Relaxed structures from a DFT study of the gas-phase oxidative addition Rh(acac) + SiH2Cl2 → RhH(SiHCl2)(acac); acac: acetylacetonate

They can include metastable forms and fragments. Learned potentials proposed many of the starting structures.

A free molecule (5 C, 2 Cl, 9 H, 2 O, 1 Rh and 1 Si atoms, singlet), relaxed in ωB97X-D3(BJ):
20
pbc="F F F"
Rh 1.761 -0.139 0.401
C -1.012 -0.968 -2.795
H -0.388 -0.633 -3.637
H -2.055 -0.677 -2.974
H -0.939 -2.066 -2.751
C -0.46 -0.389 -1.515
O 0.746 -0.705 -1.261
C -1.275 0.434 -0.717
H -2.294 0.612 -1.06
C -0.881 1.069 0.471
C -1.863 1.955 1.2
H -2.008 1.565 2.22
H -2.833 2.013 0.69
H -1.436 2.965 1.293
O 0.261 0.995 1.035
Cl 1.739 -2.703 2.887
Si 2.782 -1.198 1.982
H 3.909 -0.946 2.894
Cl 3.606 -1.755 0.099
H 2.639 0.571 1.536

The reactants' complex (5 C, 2 Cl, 9 H, 2 O, 1 Rh and 1 Si atoms, triplet), relaxed in ωB97X-D3(BJ):
20
pbc="F F F"
Rh -1.207 0.719 1.533
C 1.744 1.212 -1.7
H 2.614 1.355 -1.042
H 2.025 0.566 -2.542
H 1.455 2.205 -2.079
C 0.601 0.649 -0.882
O 0.231 1.383 0.083
C 0.057 -0.6 -1.259
H 0.512 -1.078 -2.126
C -1.031 -1.277 -0.68
C -1.493 -2.575 -1.302
H -2.555 -2.48 -1.577
H -0.909 -2.854 -2.189
H -1.422 -3.375 -0.549
O -1.702 -0.917 0.342
Cl 0.618 -0.654 2.713
Si 0.271 1.417 3.172
H 1.475 2.134 2.733
H 0.077 1.341 4.628
Cl -1.363 2.828 2.725
